Ti2TaMoCo12 (Fmm2)

Ti2TaMoCo12 was derived from TiMoCo6 (Pmm2; itself a constructed crystal) by replacing 50% of the Mo by Ta in an ordered pattern.

Structure relaxed by r2SCAN in the program VASP. Also run on that structure: optPBE-vdW (VASP). Relaxed separately: PBEsol (VASP) and the machine-learned potential PET-OMat-S.

Computing times, on virtual CPUs of a shared Intel Xeon server
Method | k-points | One run
r2SCAN (VASP) | 6×6×6 | not given
r2SCAN (GPAW) | 6×6×6 | 62 min on 8 CPUs
PBEsol (VASP) | 6×6×6 | not given
optPBE-vdW (VASP) | 6×6×6 | not given
PET-OMat-S | n/a | under 1 s on 1 CPU
PBEsol+DMFT (w2dynamics) | 6×6×6 | not given
One run is the wall time to compute the 16-atom cell from scratch, at fixed geometry with those k-points, plus any analysis of its bands, orbitals and charges, which differs between methods. DMFT's k-points and times are for primitive cells, which can have fewer atoms, and one run covers its bands and all the iterations of its loop.

r2SCAN tends to overstate a metal's moments. optPBE-vdW is a nonlocal van der Waals functional whose exchange was fitted to molecular dimers. The density of states is a broadened average over interpolated bands, and can be 20% or more from the value at the Fermi level itself. The spins were started parallel, and another order may lie lower. The k-mesh alone can make changes of about 3% in the density of states, so its trend here is hardly resolved.

The crystal is orthorhombic, Fmm2 (No. 42), with a = 8.334 Å, b = 9.866 Å, c = 9.259 Å. Its sites are Ti 8b (1/4, 1/4, 0.480); Co 8d (0.253, 0, 0.015), 8c (0, 0.248, 0.330), 16e (0.249, 0.122, 0.244), 8c (0, 0.369, 0.098), 8c (0, 0.130, 0.100); Ta 4a (0, 0, 0.859); Mo 4a (0, 0, 0.360).

At 0 K, PET-OMat-S finds no imaginary vibration at the zone centre.

Property | Method and value
Formation energy (eV/atom) | PBEsol gives −0.186, PET-OMat-S gives −0.173
Spin moment per atom (μB) | PBEsol gives 0.47, optPBE-vdW gives 0.63
Volume per atom (Å³) | PBEsol gives 11.29, PET-OMat-S gives 11.72
Bulk modulus (GPa) | PET-OMat-S gives 203
Density of states within 0.4 eV of E_F (states/eV per atom) | PBEsol gives 1.26, optPBE-vdW gives 1.18

Dynamical mean-field theory (PBEsol+DMFT in w2dynamics; U = 7.3 eV and J = 0.88 eV on Co d; U = 3.2 eV and J = 0.53 eV on Mo d; U = 3.7 eV and J = 0.57 eV on Ti d) describes the paramagnet at 600 K. Such results depend on U and J. The paramagnet is a Fermi liquid. It has a mass enhancement of 1.8 and no large unscreened d moment.